Relaxed point defects in BeMgTe2 (I-42d)

Each is one defect in a periodic cell, named by the atoms that it adds and removes. Nearby atoms may have rearranged, and its site needn't be the most stable one. Unless it was free, the lattice is the bulk crystal's, which may come from another functional.

One interstitial H atom (Be8HMg8Te16), relaxed in r2SCAN+rVV10 with the lattice free:
33
Lattice="6.0846 6.0969 -0.0604 6.132 -6.1442 -0.0496 -18.2205 0.0801 -11.6366" pbc="T T T"
Mg -9.072 3.031 -11.707
Be -12.155 6.104 -11.676
Be -12.08 -0.017 -11.636
Mg -15.167 3.033 -11.606
Te -7.199 -1.602 -10.258
Te -10.885 -4.576 -10.184
Te -13.411 -1.486 -10.173
Te -10.731 1.428 -10.182
Be -5.885 -3.177 -8.848
Mg -2.999 -0.006 -8.78
Be -6.071 3.059 -8.799
Mg -8.915 -0.159 -8.58
Te -1.419 1.824 -7.411
Te -4.49 -1.825 -7.315
Te -7.58 1.886 -7.271
Te -4.654 4.336 -7.271
H -7.698 -1.212 -7.163
Be -2.371 3.898 -6.557
Mg -6.32 -0.223 -5.949
Be -2.967 -3.049 -5.843
Mg 0.003 0.015 -5.842
Te 1.878 1.475 -4.419
Te -1.755 -1.542 -4.339
Te -4.458 1.321 -4.343
Te -1.888 4.384 -4.203
Mg 0.033 -3.165 -2.943
Be -3.114 -0.075 -2.891
Be 3.067 -0.074 -2.91
Mg 0.059 2.913 -2.898
Te 4.578 -4.957 -1.483
Te 7.636 -1.401 -1.464
Te 1.517 -1.322 -1.447
Te 4.594 1.177 -1.443
